Relaxed structures from a DFT study of Sb on Co's site in CoSi2 (Fm-3m)

They can include metastable forms and reference structures, such as a clean host or a free molecule. Learned potentials proposed many of the starting structures, and made any amorphous part.

A periodic cell (Co31SbSi64), relaxed in PBEsol:
96
Lattice="0 -10.6246 0 -10.6246 0 0 0 0 -10.6246" pbc="T T T"
Si -9.109 -9.488 -9.486
Si -1.519 -9.487 -9.487
Si -9.109 -6.453 -9.487
Si -1.519 -6.454 -9.486
Si -6.603 -9.302 -9.301
Si -4.026 -9.302 -9.301
Si -6.603 -6.639 -9.301
Si -4.026 -6.639 -9.301
Si -6.629 -3.973 -9.306
Si -3.999 -3.973 -9.306
Si -9.295 -3.947 -9.301
Si -1.333 -3.947 -9.301
Si -9.295 -1.369 -9.301
Si -1.333 -1.37 -9.301
Si -6.629 -1.343 -9.306
Si -3.999 -1.343 -9.306
Co -5.314 -7.97 -7.969
Sb -0.002 -7.971 -7.969
Co -7.955 -5.299 -7.969
Co -2.674 -5.298 -7.97
Co -5.314 -2.658 -7.97
Co -0.002 -2.658 -7.969
Co -7.954 -0.018 -7.969
Co -2.674 -0.018 -7.97
Si -6.602 -9.302 -6.638
Si -4.025 -9.302 -6.638
Si -6.603 -6.639 -6.638
Si -4.025 -6.639 -6.638
Si -6.629 -3.973 -6.633
Si -3.999 -3.973 -6.633
Si -9.295 -3.947 -6.638
Si -1.333 -3.947 -6.638
Si -9.295 -1.37 -6.638
Si -1.333 -1.369 -6.638
Si -6.629 -1.343 -6.633
Si -3.999 -1.343 -6.633
Si -9.109 -9.487 -6.452
Si -1.519 -9.488 -6.452
Si -9.109 -6.454 -6.452
Si -1.519 -6.453 -6.452
Co -7.954 -7.971 -5.297
Co -2.673 -7.971 -5.298
Co -5.314 -5.308 -5.307
Co -0.002 -5.298 -5.297
Co -7.964 -2.658 -5.307
Co -2.664 -2.658 -5.307
Co -5.314 -0.008 -5.307
Co -0.001 -0.018 -5.297
Si -6.629 -9.307 -3.972
Si -3.999 -9.307 -3.972
Si -6.629 -6.634 -3.972
Si -3.999 -6.635 -3.972
Si -9.29 -3.973 -3.972
Si -6.637 -3.982 -3.98
Si -3.991 -3.981 -3.98
Si -1.338 -3.973 -3.972
Si -9.29 -1.343 -3.972
Si -6.637 -1.335 -3.98
Si -3.991 -1.335 -3.98
Si -1.338 -1.343 -3.972
Si -9.295 -9.302 -3.946
Si -1.333 -9.302 -3.946
Si -9.295 -6.639 -3.946
Si -1.333 -6.639 -3.946
Co -5.314 -7.97 -2.657
Co -0.002 -7.971 -2.657
Co -7.964 -5.308 -2.657
Co -2.664 -5.308 -2.657
Co -5.314 -2.659 -2.657
Co -0.002 -2.658 -2.657
Co -7.964 -0.008 -2.657
Co -2.664 -0.008 -2.657
Si -9.295 -9.302 -1.368
Si -1.333 -9.302 -1.369
Si -9.295 -6.639 -1.368
Si -1.333 -6.639 -1.369
Si -6.629 -9.307 -1.342
Si -3.999 -9.307 -1.342
Si -6.629 -6.634 -1.342
Si -3.999 -6.634 -1.342
Si -9.29 -3.973 -1.342
Si -6.638 -3.982 -1.334
Si -3.991 -3.982 -1.334
Si -1.338 -3.973 -1.342
Si -9.29 -1.343 -1.342
Si -6.637 -1.335 -1.334
Si -3.991 -1.335 -1.334
Si -1.338 -1.343 -1.342
Co -7.955 -7.971 -0.017
Co -2.674 -7.97 -0.017
Co -5.314 -5.308 -0.007
Co -0.002 -5.298 -0.017
Co -7.964 -2.658 -0.007
Co -2.664 -2.658 -0.007
Co -5.314 -0.008 -0.007
Co -0.002 -0.018 -0.017
